Relaxed structures from a DFT study of the reaction SiH3CH3(g) → SiH2CH3* + H* (dissociative adsorption) at two neighbouring rebonded atoms at a step's foot (bare Si and bare Si) on otherwise H-covered Si(001)-2×1 with rebonded SB steps

They can include metastable forms and reference structures, such as a clean host or a free molecule. Learned potentials proposed many of the starting structures, and made any amorphous part.

A slab (CH96Si205), relaxed in r2SCAN+rVV10 with the first 128 atoms held:
302
Lattice="15.3748 0 0 0 30.7495 0 0 0 25" pbc="T T F"
H 1.922 0.789 6
H 5.766 0.789 6
H 9.609 0.789 6
H 13.453 0.789 6
H 1.922 3.055 6
H 5.766 3.055 6
H 9.609 3.055 6
H 13.453 3.055 6
H 1.922 4.633 6
H 5.766 4.633 6
H 9.609 4.633 6
H 13.453 4.633 6
H 1.922 6.899 6
H 5.766 6.899 6
H 9.609 6.899 6
H 13.453 6.899 6
H 1.922 8.476 6
H 5.766 8.476 6
H 9.609 8.476 6
H 13.453 8.476 6
H 1.922 10.742 6
H 5.766 10.742 6
H 9.609 10.742 6
H 13.453 10.742 6
H 1.922 12.32 6
H 5.766 12.32 6
H 9.609 12.32 6
H 13.453 12.32 6
H 1.922 14.586 6
H 5.766 14.586 6
H 9.609 14.586 6
H 13.453 14.586 6
H 1.922 16.164 6
H 5.766 16.164 6
H 9.609 16.164 6
H 13.453 16.164 6
H 1.922 18.43 6
H 5.766 18.43 6
H 9.609 18.43 6
H 13.453 18.43 6
H 1.922 20.007 6
H 5.766 20.007 6
H 9.609 20.007 6
H 13.453 20.007 6
H 1.922 22.273 6
H 5.766 22.273 6
H 9.609 22.273 6
H 13.453 22.273 6
H 1.922 23.851 6
H 5.766 23.851 6
H 9.609 23.851 6
H 13.453 23.851 6
H 1.922 26.117 6
H 5.766 26.117 6
H 9.609 26.117 6
H 13.453 26.117 6
H 1.922 27.695 6
H 5.766 27.695 6
H 9.609 27.695 6
H 13.453 27.695 6
H 1.922 29.961 6
H 5.766 29.961 6
H 9.609 29.961 6
H 13.453 29.961 6
Si 1.922 1.922 6.968
Si 5.766 1.922 6.968
Si 9.609 1.922 6.968
Si 13.453 1.922 6.968
Si 1.922 5.766 6.968
Si 5.766 5.766 6.968
Si 9.609 5.766 6.968
Si 13.453 5.766 6.968
Si 1.922 9.609 6.968
Si 5.766 9.609 6.968
Si 9.609 9.609 6.968
Si 13.453 9.609 6.968
Si 1.922 13.453 6.968
Si 5.766 13.453 6.968
Si 9.609 13.453 6.968
Si 13.453 13.453 6.968
Si 1.922 17.297 6.968
Si 5.766 17.297 6.968
Si 9.609 17.297 6.968
Si 13.453 17.297 6.968
Si 1.922 21.14 6.968
Si 5.766 21.14 6.968
Si 9.609 21.14 6.968
Si 13.453 21.14 6.968
Si 1.922 24.984 6.968
Si 5.766 24.984 6.968
Si 9.609 24.984 6.968
Si 13.453 24.984 6.968
Si 1.922 28.828 6.968
Si 5.766 28.828 6.968
Si 9.609 28.828 6.968
Si 13.453 28.828 6.968
Si 0 1.922 8.327
Si 3.844 1.922 8.327
Si 7.687 1.922 8.327
Si 11.531 1.922 8.327
Si 0 5.766 8.327
Si 3.844 5.766 8.327
Si 7.687 5.766 8.327
Si 11.531 5.766 8.327
Si 0 9.609 8.327
Si 3.844 9.609 8.327
Si 7.687 9.609 8.327
Si 11.531 9.609 8.327
Si 0 13.453 8.327
Si 3.844 13.453 8.327
Si 7.687 13.453 8.327
Si 11.531 13.453 8.327
Si 0 17.297 8.327
Si 3.844 17.297 8.327
Si 7.687 17.297 8.327
Si 11.531 17.297 8.327
Si 0 21.14 8.327
Si 3.844 21.14 8.327
Si 7.687 21.14 8.327
Si 11.531 21.14 8.327
Si 0 24.984 8.327
Si 3.844 24.984 8.327
Si 7.687 24.984 8.327
Si 11.531 24.984 8.327
Si 0 28.828 8.327
Si 3.844 28.828 8.327
Si 7.687 28.828 8.327
Si 11.531 28.828 8.327
Si 0.001 3.844 9.63
Si 3.845 3.844 9.629
Si 7.686 3.844 9.629
Si 11.529 3.844 9.63
Si 3.876 11.527 9.618
Si 7.66 11.525 9.619
Si 11.539 11.528 9.613
Si 15.365 11.524 9.616
Si 3.863 26.911 9.615
Si 7.668 26.911 9.615
Si 11.551 26.911 9.616
Si 15.355 26.911 9.616
Si 3.874 15.379 9.669
Si 7.659 15.381 9.669
Si 11.553 15.38 9.667
Si 15.355 15.381 9.668
Si 3.877 19.218 9.71
Si 7.653 19.218 9.71
Si 11.563 19.218 9.711
Si 15.343 19.218 9.711
Si 3.868 23.056 9.668
Si 7.662 23.057 9.668
Si 11.556 23.056 9.669
Si 15.35 23.056 9.669
Si 0.007 7.716 9.79
Si 3.855 7.72 9.799
Si 7.675 7.716 9.794
Si 11.522 7.718 9.792
Si 3.846 30.719 9.794
Si 7.685 30.719 9.794
Si 11.533 30.719 9.795
Si 15.373 30.719 9.795
Si 1.923 3.844 10.944
Si 5.766 3.848 10.946
Si 9.607 3.845 10.944
Si 13.453 3.84 10.942
Si 1.932 11.495 10.869
Si 9.605 11.496 10.879
Si 13.446 11.59 10.946
Si 1.922 26.94 10.869
Si 9.609 26.94 10.869
Si 5.771 11.562 10.977
Si 1.927 15.379 10.953
Si 9.607 15.381 10.951
Si 1.923 19.218 11.006
Si 9.608 19.219 11.005
Si 1.922 23.056 10.953
Si 9.609 23.056 10.953
Si 5.765 26.857 10.958
Si 13.453 26.857 10.958
Si 5.767 15.413 11.081
Si 13.454 15.436 11.065
Si 5.765 23.008 11.072
Si 13.453 23.009 11.073
Si 1.926 7.758 11.233
Si 9.599 7.764 11.23
Si 13.452 7.756 11.223
Si 5.765 19.216 11.174
Si 13.453 19.22 11.174
Si 1.922 30.679 11.234
Si 5.765 30.66 11.245
Si 9.609 30.68 11.234
Si 13.452 30.659 11.245
Si 5.768 7.804 11.262
Si 1.937 13.391 12.162
Si 9.573 13.398 12.163
Si 1.922 25.043 12.161
Si 9.609 25.043 12.161
Si 5.789 13.457 12.35
Si 13.468 13.479 12.33
Si 1.925 17.267 12.303
Si 9.603 17.269 12.302
Si 1.922 21.167 12.304
Si 9.608 21.168 12.303
Si 5.765 24.966 12.337
Si 13.453 24.967 12.338
Si 1.923 2.01 12.429
Si 5.766 2.005 12.425
Si 9.607 2.011 12.429
Si 13.452 2.003 12.428
Si 1.925 5.678 12.427
Si 5.766 5.694 12.421
Si 9.603 5.683 12.424
Si 13.454 5.678 12.427
Si 1.937 9.847 12.527
Si 9.441 9.839 12.538
Si 13.486 9.852 12.533
Si 1.922 28.588 12.525
Si 9.609 28.588 12.525
Si 5.85 9.893 12.6
Si 5.767 17.268 12.552
Si 13.455 17.274 12.557
Si 5.765 21.163 12.554
Si 13.453 21.165 12.556
Si 5.765 28.558 12.559
Si 13.453 28.557 12.56
Si 11.451 10.699 13.433
Si 11.465 13.193 13.533
Si -0.001 2.637 13.641
Si 3.846 2.641 13.641
Si 7.685 2.641 13.642
Si 11.531 2.641 13.641
Si 0.002 5.048 13.64
Si 3.85 5.052 13.639
Si 7.682 5.052 13.641
Si 11.527 5.053 13.636
Si 0.072 13.14 13.565
Si 3.796 13.12 13.568
Si 7.752 13.061 13.603
Si 0.062 25.303 13.567
Si 3.781 25.303 13.567
Si 7.749 25.304 13.567
Si 11.468 25.304 13.567
Si 0.034 10.646 13.733
Si 3.853 10.615 13.732
Si 0.024 27.802 13.736
Si 3.82 27.802 13.736
Si 7.711 27.802 13.736
Si 11.507 27.802 13.736
Si 0.118 17.181 13.803
Si 3.731 17.177 13.803
Si 7.799 17.177 13.806
Si 11.412 17.19 13.798
Si 0.116 21.256 13.803
Si 3.729 21.255 13.803
Si 7.802 21.256 13.803
Si 11.415 21.258 13.803
Si 7.696 10.504 14.078
Si 8.37 15.045 14.88
Si 0.72 15.071 14.901
Si 3.142 15.059 14.896
Si 10.789 15.091 14.903
Si 0.712 23.369 14.9
Si 3.133 23.369 14.9
Si 8.398 23.37 14.9
Si 10.818 23.371 14.9
H -0.001 2.113 15.04
H 3.844 2.114 15.039
H 7.687 2.113 15.039
H 11.531 2.12 15.041
H 3.844 5.576 15.038
H 7.688 5.578 15.039
H 11.531 5.582 15.034
H 15.372 5.576 15.038
Si 0.717 19.219 14.98
Si 3.131 19.216 14.979
Si 8.397 19.217 14.978
Si 10.812 19.223 14.981
H 0.013 10.144 15.14
H 3.799 10.141 15.148
H 11.485 10.103 15.077
H 0.04 28.293 15.146
H 3.804 28.293 15.146
H 7.727 28.293 15.146
H 11.491 28.293 15.146
H 9.324 11.871 16.315
H 0.23 15.065 16.313
H 3.617 15.068 16.313
H 7.917 15.072 16.306
H 11.3 15.062 16.309
H 0.228 23.369 16.314
H 3.616 23.369 16.313
H 7.914 23.37 16.313
H 11.303 23.37 16.314
H 0.222 19.218 16.39
H 3.623 19.218 16.39
H 7.907 19.221 16.39
H 11.308 19.218 16.39
H 10.015 8.847 16.497
Si 10.917 10.015 16.534
C 10.152 11.634 16.986
H 10.887 12.439 16.951
H 12.166 9.714 17.271
H 9.757 11.575 18.004

A slab (CH96Si205), relaxed in r2SCAN+rVV10 with the first 128 atoms held:
302
Lattice="15.3748 0 0 0 30.7495 0 0 0 25" pbc="T T F"
H 1.922 0.789 6
H 5.766 0.789 6
H 9.609 0.789 6
H 13.453 0.789 6
H 1.922 3.055 6
H 5.766 3.055 6
H 9.609 3.055 6
H 13.453 3.055 6
H 1.922 4.633 6
H 5.766 4.633 6
H 9.609 4.633 6
H 13.453 4.633 6
H 1.922 6.899 6
H 5.766 6.899 6
H 9.609 6.899 6
H 13.453 6.899 6
H 1.922 8.476 6
H 5.766 8.476 6
H 9.609 8.476 6
H 13.453 8.476 6
H 1.922 10.742 6
H 5.766 10.742 6
H 9.609 10.742 6
H 13.453 10.742 6
H 1.922 12.32 6
H 5.766 12.32 6
H 9.609 12.32 6
H 13.453 12.32 6
H 1.922 14.586 6
H 5.766 14.586 6
H 9.609 14.586 6
H 13.453 14.586 6
H 1.922 16.164 6
H 5.766 16.164 6
H 9.609 16.164 6
H 13.453 16.164 6
H 1.922 18.43 6
H 5.766 18.43 6
H 9.609 18.43 6
H 13.453 18.43 6
H 1.922 20.007 6
H 5.766 20.007 6
H 9.609 20.007 6
H 13.453 20.007 6
H 1.922 22.273 6
H 5.766 22.273 6
H 9.609 22.273 6
H 13.453 22.273 6
H 1.922 23.851 6
H 5.766 23.851 6
H 9.609 23.851 6
H 13.453 23.851 6
H 1.922 26.117 6
H 5.766 26.117 6
H 9.609 26.117 6
H 13.453 26.117 6
H 1.922 27.695 6
H 5.766 27.695 6
H 9.609 27.695 6
H 13.453 27.695 6
H 1.922 29.961 6
H 5.766 29.961 6
H 9.609 29.961 6
H 13.453 29.961 6
Si 1.922 1.922 6.968
Si 5.766 1.922 6.968
Si 9.609 1.922 6.968
Si 13.453 1.922 6.968
Si 1.922 5.766 6.968
Si 5.766 5.766 6.968
Si 9.609 5.766 6.968
Si 13.453 5.766 6.968
Si 1.922 9.609 6.968
Si 5.766 9.609 6.968
Si 9.609 9.609 6.968
Si 13.453 9.609 6.968
Si 1.922 13.453 6.968
Si 5.766 13.453 6.968
Si 9.609 13.453 6.968
Si 13.453 13.453 6.968
Si 1.922 17.297 6.968
Si 5.766 17.297 6.968
Si 9.609 17.297 6.968
Si 13.453 17.297 6.968
Si 1.922 21.14 6.968
Si 5.766 21.14 6.968
Si 9.609 21.14 6.968
Si 13.453 21.14 6.968
Si 1.922 24.984 6.968
Si 5.766 24.984 6.968
Si 9.609 24.984 6.968
Si 13.453 24.984 6.968
Si 1.922 28.828 6.968
Si 5.766 28.828 6.968
Si 9.609 28.828 6.968
Si 13.453 28.828 6.968
Si 0 1.922 8.327
Si 3.844 1.922 8.327
Si 7.687 1.922 8.327
Si 11.531 1.922 8.327
Si 0 5.766 8.327
Si 3.844 5.766 8.327
Si 7.687 5.766 8.327
Si 11.531 5.766 8.327
Si 0 9.609 8.327
Si 3.844 9.609 8.327
Si 7.687 9.609 8.327
Si 11.531 9.609 8.327
Si 0 13.453 8.327
Si 3.844 13.453 8.327
Si 7.687 13.453 8.327
Si 11.531 13.453 8.327
Si 0 17.297 8.327
Si 3.844 17.297 8.327
Si 7.687 17.297 8.327
Si 11.531 17.297 8.327
Si 0 21.14 8.327
Si 3.844 21.14 8.327
Si 7.687 21.14 8.327
Si 11.531 21.14 8.327
Si 0 24.984 8.327
Si 3.844 24.984 8.327
Si 7.687 24.984 8.327
Si 11.531 24.984 8.327
Si 0 28.828 8.327
Si 3.844 28.828 8.327
Si 7.687 28.828 8.327
Si 11.531 28.828 8.327
Si 0.001 3.844 9.63
Si 3.845 3.844 9.629
Si 7.686 3.844 9.629
Si 11.529 3.844 9.63
Si 3.877 11.527 9.619
Si 7.656 11.526 9.616
Si 11.539 11.528 9.614
Si 15.364 11.523 9.617
Si 3.863 26.911 9.615
Si 7.668 26.911 9.615
Si 11.551 26.911 9.616
Si 15.355 26.911 9.616
Si 3.874 15.379 9.669
Si 7.657 15.382 9.667
Si 11.553 15.38 9.667
Si 15.357 15.382 9.667
Si 3.877 19.218 9.71
Si 7.654 19.218 9.71
Si 11.563 19.218 9.711
Si 15.343 19.218 9.711
Si 3.869 23.056 9.668
Si 7.662 23.056 9.668
Si 11.556 23.056 9.669
Si 15.35 23.056 9.669
Si 0.006 7.717 9.791
Si 3.857 7.72 9.799
Si 7.675 7.716 9.794
Si 11.522 7.719 9.793
Si 3.846 30.719 9.794
Si 7.685 30.719 9.794
Si 11.533 30.719 9.795
Si 15.373 30.719 9.795
Si 1.923 3.844 10.944
Si 5.766 3.848 10.946
Si 9.607 3.846 10.944
Si 13.453 3.84 10.942
Si 1.932 11.496 10.868
Si 9.6 11.497 10.872
Si 13.447 11.586 10.949
Si 9.604 15.385 10.947
Si 1.922 26.94 10.869
Si 9.609 26.94 10.869
Si 5.771 11.561 10.98
Si 1.927 15.379 10.953
Si 1.923 19.217 11.006
Si 9.608 19.219 11.006
Si 1.922 23.056 10.953
Si 9.609 23.056 10.953
Si 5.766 26.857 10.958
Si 13.453 26.857 10.958
Si 5.768 15.413 11.082
Si 13.457 15.439 11.062
Si 5.765 23.008 11.073
Si 13.453 23.009 11.073
Si 1.927 7.757 11.232
Si 9.599 7.765 11.23
Si 13.452 7.757 11.227
Si 5.765 19.215 11.174
Si 13.453 19.22 11.174
Si 1.922 30.679 11.234
Si 5.766 30.66 11.245
Si 9.609 30.68 11.234
Si 13.453 30.659 11.245
Si 5.769 7.806 11.264
Si 1.938 13.391 12.162
Si 9.562 13.401 12.153
Si 1.922 25.043 12.161
Si 9.609 25.043 12.161
Si 13.473 13.481 12.323
Si 1.925 17.267 12.304
Si 9.603 17.269 12.303
Si 1.922 21.167 12.304
Si 9.608 21.168 12.304
Si 5.766 24.966 12.337
Si 13.453 24.967 12.338
Si 1.923 2.01 12.429
Si 5.766 2.005 12.425
Si 9.607 2.011 12.428
Si 13.452 2.003 12.428
Si 1.925 5.678 12.428
Si 5.767 5.695 12.421
Si 9.603 5.683 12.425
Si 13.453 5.677 12.428
Si 5.791 13.456 12.352
Si 1.943 9.847 12.524
Si 9.437 9.842 12.533
Si 13.486 9.852 12.545
Si 1.922 28.588 12.525
Si 9.609 28.589 12.525
Si 5.858 9.894 12.607
Si 5.768 17.267 12.553
Si 13.455 17.273 12.557
Si 5.766 21.163 12.554
Si 13.453 21.165 12.556
Si 5.765 28.558 12.559
Si 13.453 28.557 12.559
Si 11.444 10.707 13.428
Si 11.46 13.2 13.506
Si -0.001 2.637 13.641
Si 3.847 2.641 13.641
Si 7.685 2.641 13.642
Si 11.531 2.64 13.64
Si 0.002 5.048 13.64
Si 3.85 5.052 13.639
Si 7.682 5.052 13.641
Si 11.527 5.052 13.636
Si 0.073 13.141 13.565
Si 3.797 13.119 13.569
Si 7.753 13.058 13.607
Si 0.063 25.303 13.567
Si 3.782 25.303 13.567
Si 7.749 25.304 13.567
Si 11.468 25.303 13.567
Si 0.043 10.646 13.731
Si 3.856 10.614 13.732
Si 0.024 27.802 13.736
Si 3.82 27.802 13.736
Si 7.711 27.802 13.736
Si 11.507 27.802 13.736
Si 0.118 17.182 13.803
Si 3.732 17.177 13.804
Si 7.801 17.175 13.807
Si 11.414 17.187 13.8
Si 0.116 21.256 13.803
Si 3.729 21.255 13.803
Si 7.802 21.256 13.804
Si 11.415 21.258 13.803
Si 7.708 10.507 14.088
Si 8.372 15.044 14.88
Si 0.721 15.072 14.901
Si 3.143 15.058 14.896
Si 10.791 15.083 14.898
Si 0.712 23.37 14.9
Si 3.133 23.369 14.9
Si 8.398 23.37 14.9
Si 10.819 23.37 14.9
H -0.001 2.113 15.04
H 3.845 2.114 15.039
H 7.687 2.113 15.039
H 11.531 2.119 15.04
H 3.844 5.576 15.038
H 7.687 5.577 15.039
H 11.531 5.579 15.035
H 15.373 5.576 15.038
Si 0.717 19.219 14.981
Si 3.132 19.216 14.979
Si 8.398 19.216 14.978
Si 10.812 19.222 14.981
H 0.035 10.142 15.138
H 3.796 10.14 15.148
H 11.335 10.101 15.064
H 0.04 28.293 15.146
H 3.804 28.293 15.146
H 7.727 28.293 15.146
H 11.491 28.293 15.146
H 13.078 12.414 16.121
H 10.05 11.81 16.243
H 11.31 15.031 16.301
H 0.228 15.063 16.313
H 3.616 15.068 16.314
H 7.921 15.074 16.307
H 0.228 23.369 16.314
H 3.617 23.369 16.313
H 7.914 23.369 16.313
H 11.303 23.369 16.314
Si 11.17 10.868 16.429
H 0.223 19.217 16.39
H 3.623 19.218 16.39
H 7.908 19.22 16.39
H 11.309 19.218 16.39
C 12.802 11.641 16.84
H 13.594 10.892 16.868
H 10.813 9.742 17.321
H 12.737 12.107 17.826

A slab (CH96Si205), relaxed in r2SCAN+rVV10 with the first 128 atoms held:
302
Lattice="15.3748 0 0 0 30.7495 0 0 0 25" pbc="T T F"
H 1.922 0.789 6
H 5.766 0.789 6
H 9.609 0.789 6
H 13.453 0.789 6
H 1.922 3.055 6
H 5.766 3.055 6
H 9.609 3.055 6
H 13.453 3.055 6
H 1.922 4.633 6
H 5.766 4.633 6
H 9.609 4.633 6
H 13.453 4.633 6
H 1.922 6.899 6
H 5.766 6.899 6
H 9.609 6.899 6
H 13.453 6.899 6
H 1.922 8.476 6
H 5.766 8.476 6
H 9.609 8.476 6
H 13.453 8.476 6
H 1.922 10.742 6
H 5.766 10.742 6
H 9.609 10.742 6
H 13.453 10.742 6
H 1.922 12.32 6
H 5.766 12.32 6
H 9.609 12.32 6
H 13.453 12.32 6
H 1.922 14.586 6
H 5.766 14.586 6
H 9.609 14.586 6
H 13.453 14.586 6
H 1.922 16.164 6
H 5.766 16.164 6
H 9.609 16.164 6
H 13.453 16.164 6
H 1.922 18.43 6
H 5.766 18.43 6
H 9.609 18.43 6
H 13.453 18.43 6
H 1.922 20.007 6
H 5.766 20.007 6
H 9.609 20.007 6
H 13.453 20.007 6
H 1.922 22.273 6
H 5.766 22.273 6
H 9.609 22.273 6
H 13.453 22.273 6
H 1.922 23.851 6
H 5.766 23.851 6
H 9.609 23.851 6
H 13.453 23.851 6
H 1.922 26.117 6
H 5.766 26.117 6
H 9.609 26.117 6
H 13.453 26.117 6
H 1.922 27.695 6
H 5.766 27.695 6
H 9.609 27.695 6
H 13.453 27.695 6
H 1.922 29.961 6
H 5.766 29.961 6
H 9.609 29.961 6
H 13.453 29.961 6
Si 1.922 1.922 6.968
Si 5.766 1.922 6.968
Si 9.609 1.922 6.968
Si 13.453 1.922 6.968
Si 1.922 5.766 6.968
Si 5.766 5.766 6.968
Si 9.609 5.766 6.968
Si 13.453 5.766 6.968
Si 1.922 9.609 6.968
Si 5.766 9.609 6.968
Si 9.609 9.609 6.968
Si 13.453 9.609 6.968
Si 1.922 13.453 6.968
Si 5.766 13.453 6.968
Si 9.609 13.453 6.968
Si 13.453 13.453 6.968
Si 1.922 17.297 6.968
Si 5.766 17.297 6.968
Si 9.609 17.297 6.968
Si 13.453 17.297 6.968
Si 1.922 21.14 6.968
Si 5.766 21.14 6.968
Si 9.609 21.14 6.968
Si 13.453 21.14 6.968
Si 1.922 24.984 6.968
Si 5.766 24.984 6.968
Si 9.609 24.984 6.968
Si 13.453 24.984 6.968
Si 1.922 28.828 6.968
Si 5.766 28.828 6.968
Si 9.609 28.828 6.968
Si 13.453 28.828 6.968
Si 0 1.922 8.327
Si 3.844 1.922 8.327
Si 7.687 1.922 8.327
Si 11.531 1.922 8.327
Si 0 5.766 8.327
Si 3.844 5.766 8.327
Si 7.687 5.766 8.327
Si 11.531 5.766 8.327
Si 0 9.609 8.327
Si 3.844 9.609 8.327
Si 7.687 9.609 8.327
Si 11.531 9.609 8.327
Si 0 13.453 8.327
Si 3.844 13.453 8.327
Si 7.687 13.453 8.327
Si 11.531 13.453 8.327
Si 0 17.297 8.327
Si 3.844 17.297 8.327
Si 7.687 17.297 8.327
Si 11.531 17.297 8.327
Si 0 21.14 8.327
Si 3.844 21.14 8.327
Si 7.687 21.14 8.327
Si 11.531 21.14 8.327
Si 0 24.984 8.327
Si 3.844 24.984 8.327
Si 7.687 24.984 8.327
Si 11.531 24.984 8.327
Si 0 28.828 8.327
Si 3.844 28.828 8.327
Si 7.687 28.828 8.327
Si 11.531 28.828 8.327
Si 0.001 3.844 9.629
Si 3.843 3.844 9.629
Si 7.688 3.844 9.63
Si 11.53 3.844 9.63
Si 3.862 11.527 9.613
Si 7.67 11.525 9.62
Si 11.548 11.525 9.62
Si 15.357 11.527 9.613
Si 3.863 26.911 9.616
Si 7.668 26.911 9.616
Si 11.551 26.911 9.616
Si 15.355 26.911 9.616
Si 3.867 15.381 9.667
Si 7.661 15.381 9.668
Si 11.557 15.381 9.668
Si 15.351 15.381 9.667
Si 3.877 19.218 9.711
Si 7.654 19.218 9.711
Si 11.564 19.218 9.711
Si 15.342 19.218 9.711
Si 3.868 23.056 9.669
Si 7.662 23.057 9.669
Si 11.556 23.057 9.669
Si 15.35 23.056 9.669
Si 0 7.717 9.793
Si 3.845 7.717 9.793
Si 7.686 7.717 9.795
Si 11.532 7.717 9.795
Si 3.845 30.719 9.794
Si 7.685 30.719 9.794
Si 11.533 30.719 9.794
Si 15.373 30.719 9.794
Si 1.922 3.843 10.944
Si 5.765 3.842 10.944
Si 9.609 3.844 10.947
Si 13.453 3.842 10.944
Si 1.922 11.497 10.867
Si 9.609 11.496 10.887
Si 1.922 26.939 10.869
Si 9.609 26.94 10.869
Si 5.766 11.58 10.956
Si 13.452 11.581 10.956
Si 1.922 15.381 10.953
Si 9.609 15.388 10.95
Si 1.922 19.218 11.006
Si 9.609 19.22 11.006
Si 1.922 23.056 10.953
Si 9.609 23.057 10.953
Si 5.765 26.857 10.958
Si 13.453 26.857 10.958
Si 5.763 15.43 11.071
Si 13.455 15.431 11.071
Si 5.765 23.009 11.073
Si 13.453 23.009 11.073
Si 1.922 7.757 11.234
Si 5.765 7.774 11.242
Si 9.609 7.753 11.237
Si 13.454 7.773 11.24
Si 5.766 19.219 11.174
Si 13.453 19.219 11.174
Si 1.922 30.678 11.234
Si 5.765 30.657 11.244
Si 9.61 30.678 11.233
Si 13.453 30.658 11.244
Si 1.922 13.393 12.16
Si 9.609 13.405 12.161
Si 1.922 25.043 12.161
Si 9.609 25.043 12.161
Si 5.76 13.473 12.335
Si 13.459 13.473 12.335
Si 1.922 17.269 12.304
Si 9.609 17.272 12.305
Si 1.922 21.168 12.304
Si 9.609 21.169 12.304
Si 5.766 24.966 12.338
Si 13.453 24.966 12.338
Si 1.922 2.009 12.428
Si 5.764 2.001 12.424
Si 9.61 2.007 12.427
Si 13.454 2.001 12.425
Si 1.922 5.677 12.428
Si 5.765 5.682 12.426
Si 9.609 5.676 12.438
Si 13.454 5.682 12.425
Si 1.922 9.849 12.523
Si 9.606 9.831 12.544
Si 13.46 9.87 12.55
Si 1.922 28.587 12.525
Si 9.609 28.588 12.525
Si 5.761 9.872 12.552
Si 5.765 17.273 12.556
Si 13.453 17.273 12.556
Si 5.765 21.165 12.556
Si 13.453 21.165 12.556
Si 5.765 28.557 12.559
Si 13.453 28.557 12.559
Si -0.001 2.637 13.641
Si 3.845 2.637 13.641
Si 7.685 2.632 13.639
Si 11.533 2.633 13.64
Si -0.001 5.048 13.642
Si 3.845 5.048 13.641
Si 7.683 5.041 13.644
Si 11.536 5.043 13.643
Si 0.064 13.132 13.568
Si 3.78 13.132 13.568
Si 7.746 13.152 13.559
Si 11.472 13.152 13.558
Si 0.062 25.303 13.567
Si 3.781 25.303 13.567
Si 7.75 25.304 13.567
Si 11.469 25.304 13.567
Si 0.024 10.632 13.734
Si 3.82 10.632 13.733
Si 7.701 10.655 13.698
Si 11.517 10.655 13.685
Si 0.024 27.801 13.736
Si 3.82 27.801 13.736
Si 7.711 27.802 13.736
Si 11.507 27.802 13.736
Si 0.116 17.18 13.804
Si 3.728 17.18 13.804
Si 7.803 17.183 13.805
Si 11.416 17.184 13.804
Si 0.116 21.256 13.804
Si 3.728 21.256 13.804
Si 7.803 21.258 13.804
Si 11.416 21.258 13.804
Si 0.712 15.066 14.901
Si 3.132 15.066 14.901
Si 8.399 15.072 14.905
Si 10.82 15.073 14.904
Si 0.712 23.369 14.9
Si 3.132 23.369 14.9
Si 8.399 23.371 14.901
Si 10.82 23.371 14.901
H -0.001 2.111 15.039
H 3.845 2.11 15.039
H 7.686 2.106 15.037
H 11.533 2.108 15.038
H 3.845 5.574 15.039
H 7.674 5.552 15.046
H 11.545 5.562 15.044
H 15.373 5.574 15.039
H 10.043 7.942 15.046
Si 0.715 19.218 14.981
Si 3.129 19.218 14.981
Si 8.402 19.221 14.981
Si 10.817 19.221 14.981
H 0.037 10.14 15.143
H 3.805 10.14 15.143
H 0.04 28.293 15.146
H 3.804 28.293 15.146
H 7.727 28.294 15.146
H 11.492 28.294 15.146
H 8.41 8.041 15.718
C 9.472 8.053 15.971
H 9.61 10.829 16.032
H 0.227 15.066 16.314
H 3.616 15.066 16.314
H 7.912 15.07 16.317
H 11.309 15.072 16.316
H 0.227 23.369 16.314
H 3.616 23.369 16.314
H 7.915 23.37 16.314
H 11.304 23.37 16.314
H 0.221 19.219 16.391
H 3.622 19.219 16.391
H 7.909 19.221 16.391
H 11.31 19.221 16.391
H 9.68 7.182 16.597
Si 9.923 9.631 16.864
H 11.367 9.66 17.207
H 9.14 9.746 18.122
